Relaxed point defects in AsZrSe (P4/nmm)

Each is one defect in a periodic cell, named by the atoms that it adds and removes. Nearby atoms may have rearranged, and its site needn't be the most stable one. Unless it was free, the lattice is the bulk crystal's, which may come from another functional.

One Se vacancy (As16Se15Zr16), relaxed in r2SCAN+rVV10:
47
Lattice="-7.6733 -7.6733 0 0 7.6733 8.0096 -15.3467 15.3467 16.0191" pbc="T T T"
Zr -6.714 -2.867 2.074
Zr -2.888 0.959 2.074
Se -4.796 -0.959 2.998
Se -0.894 2.812 3.055
Se -10.551 -2.878 4.988
Se -6.714 0.959 4.988
Zr -8.613 -0.94 5.924
Zr -4.815 2.858 5.924
As -12.485 0.959 7.951
As -8.645 0.959 8.002
As -10.537 2.882 8.03
As -6.714 2.89 8.002
As -8.637 4.782 8.03
As -4.792 4.782 8.03
As -6.714 6.73 7.951
As -2.864 6.71 8.03
Zr -6.714 8.633 10.032
Zr -14.388 4.785 10.084
Zr -10.551 4.796 10.093
Zr -10.54 8.633 10.084
Se -16.306 2.878 11.007
Se -12.469 2.878 11.007
Se -8.633 6.714 11.007
Se -12.534 6.779 11.065
Se -18.224 4.796 12.997
Se -14.388 4.818 13.021
Se -10.573 8.633 13.021
Zr -8.613 10.532 13.934
Zr -16.351 6.669 13.967
Zr -12.424 6.669 13.967
Zr -12.424 10.596 13.967
As -20.13 8.633 16.012
As -16.29 8.633 15.961
As -14.388 10.535 15.961
As -18.238 10.555 16.039
As -16.31 12.483 16.039
As -12.465 12.483 16.039
As -14.388 14.375 16.012
As -10.564 14.383 16.039
Zr -14.388 16.306 18.042
Zr -18.224 12.469 18.103
Se -16.241 14.453 19.074
Se -12.534 18.159 19.074
Se -18.202 16.306 21.031
Se -14.388 20.12 21.031
Zr -20.162 14.407 21.943
Zr -16.351 18.269 21.976
